Relaxed structures: GaSb/In0.0625Ga0.9375As0.125Sb0.875 on GaSb(110)

Each layer is strained to the substrate's lattice, and an alloy is one quasirandom cell.

Bulk In0.0625Ga0.9375As0.125Sb0.875, strained in its (110) plane (2 As, 15 Ga, 1 In and 14 Sb atoms), relaxed in r2SCAN+rVV10:
32
Lattice="8.6394 0 0 0 12.218 0 0 0 8.5799" pbc="T T T"
In 0.011 0.018 1.073
Sb 2.179 4.56 1.078
Sb 6.463 4.558 1.091
Ga 0.005 6.081 1.087
Ga 4.317 6.104 1.075
Sb 2.264 10.644 1.092
Sb 6.375 10.638 1.093
Ga 4.305 0.099 1.174
As 4.3 1.56 3.238
Ga 6.364 2.996 3.24
Sb 0.02 7.612 3.234
Ga 2.176 9.139 3.238
Sb 0.01 1.634 3.317
Ga 2.261 3.075 3.315
Sb 4.302 7.588 3.252
Ga 6.465 9.111 3.256
Ga 4.32 0.083 5.266
As 2.193 4.574 5.338
Sb 6.449 4.586 5.346
Ga 0.101 6.005 5.345
Sb 2.177 10.724 5.347
Sb 6.462 10.721 5.347
Ga 8.638 0 5.359
Ga 4.22 6.02 5.364
Sb 0.019 1.637 7.405
Ga 2.187 3.154 7.389
Sb 4.306 1.554 7.494
Ga 6.459 3.077 7.49
Sb 0.019 7.613 7.491
Sb 4.302 7.589 7.477
Ga 6.449 9.137 7.476
Ga 2.192 9.163 7.491

A superlattice of the two layers (4 As, 62 Ga, 2 In and 60 Sb atoms), relaxed in r2SCAN:
128
Lattice="8.6394 0 0 0 12.218 0 0 0 34.4387" pbc="T T T"
Ga 4.314 0.006 1.03
Sb 2.158 4.597 1.037
Sb 6.484 10.691 1.038
Ga 0.007 0.014 1.087
Sb 6.483 4.598 1.083
Ga 0.003 6.132 1.074
Ga 4.318 6.118 1.095
Sb 2.156 10.694 1.081
Sb 4.323 1.529 3.207
Sb 8.636 1.535 3.242
Ga 2.16 3.057 3.199
Ga 6.479 3.066 3.234
Sb 4.323 7.653 3.241
Sb 8.637 7.655 3.234
Ga 2.162 9.174 3.242
Ga 6.478 9.188 3.221
Ga 0 0.011 5.396
Ga 4.319 0.015 5.386
Sb 2.161 4.59 5.367
Sb 6.478 4.591 5.394
Ga -0.001 6.119 5.39
Ga 4.32 6.119 5.392
Sb 2.16 10.704 5.397
Sb 6.479 10.704 5.39
Sb 0 1.544 7.543
Ga 2.16 3.071 7.54
Sb 4.319 7.645 7.549
Sb 4.319 1.542 7.552
Ga 6.479 3.068 7.553
Sb 0.001 7.645 7.553
Ga 2.161 9.174 7.555
Ga 6.478 9.173 7.55
Ga 0.001 0.012 9.691
Ga 4.319 0.017 9.72
Sb 2.162 4.59 9.711
Sb 6.478 4.591 9.714
Ga 0 6.118 9.715
Ga 4.319 6.121 9.706
Sb 2.159 10.706 9.711
Sb 6.48 10.705 9.71
Sb 0.001 1.532 11.843
Sb 4.319 1.533 11.899
Ga 2.158 3.064 11.878
Ga 6.482 3.06 11.871
Sb 0.001 7.648 11.878
Sb 4.319 7.661 11.853
Ga 2.157 9.181 11.871
Ga 6.482 9.18 11.874
Ga 0.001 0.007 13.994
Sb 2.164 4.605 14.034
Sb 6.475 4.606 14.014
Ga 4.32 6.12 13.991
Sb 2.157 10.692 14.041
Sb 6.483 10.693 14.047
Ga -0.001 6.135 14.052
Ga 4.319 12.215 14.069
Sb 8.636 1.607 16.078
Sb 4.324 1.522 16.245
Ga 2.183 3.074 16.194
Ga 6.457 3.084 16.168
Sb 4.324 7.603 16.166
Sb 8.636 7.64 16.237
Ga 2.188 9.145 16.19
Ga 6.453 9.161 16.209
In 0.004 0.003 18.345
Ga 4.319 6.091 18.335
Sb 2.179 4.546 18.4
Sb 6.46 4.541 18.368
Ga 0 6.06 18.375
Sb 2.271 10.643 18.365
Sb 6.369 10.635 18.41
Ga 4.314 0.093 18.499
As 4.297 1.556 20.549
Ga 6.363 2.986 20.529
Sb 0.022 7.595 20.519
Sb 4.296 7.568 20.525
Ga 2.176 9.131 20.511
Ga 6.462 9.084 20.55
Sb 0.012 1.626 20.593
Ga 2.261 3.072 20.63
Ga 4.319 0.071 22.562
As 2.191 4.564 22.648
Sb 6.453 4.578 22.634
Ga 0.104 5.997 22.634
Sb 2.177 10.71 22.628
Sb 6.461 10.709 22.63
Ga 8.638 12.208 22.638
Ga 4.218 6.01 22.65
Sb 0.018 1.616 24.702
Ga 2.185 3.136 24.689
Sb 4.307 1.542 24.782
Ga 6.461 3.064 24.778
Sb 0.018 7.604 24.775
Sb 4.302 7.582 24.764
Ga 6.45 9.128 24.756
Ga 2.19 9.154 24.777
Sb 2.176 4.552 26.946
Ga 0.004 6.074 26.949
Ga 4.317 6.091 26.941
In 0.01 0.01 26.968
Ga 4.309 0.084 27.032
Sb 6.465 4.548 26.959
Sb 2.265 10.633 26.96
Sb 6.377 10.622 26.957
As 4.301 1.554 29.081
Ga 6.361 2.991 29.112
Sb 0.02 7.598 29.097
Sb 4.303 7.564 29.13
Ga 2.18 9.123 29.105
Ga 6.464 9.094 29.117
Sb 0.008 1.629 29.222
Ga 2.262 3.067 29.175
Ga 4.32 0.085 31.101
As 2.189 4.552 31.205
Sb 6.456 4.562 31.234
Ga 0.104 5.981 31.2
Sb 2.181 10.723 31.204
Sb 6.458 10.717 31.195
Ga 4.22 6.01 31.264
Ga 8.638 12.209 31.268
Sb 4.304 1.559 33.309
Ga 2.164 3.132 33.255
Sb 0.022 7.611 33.315
Ga 6.471 9.135 33.319
Sb 0.023 1.555 33.386
Ga 6.482 3.046 33.382
Sb 4.297 7.618 33.366
Ga 2.167 9.178 33.355
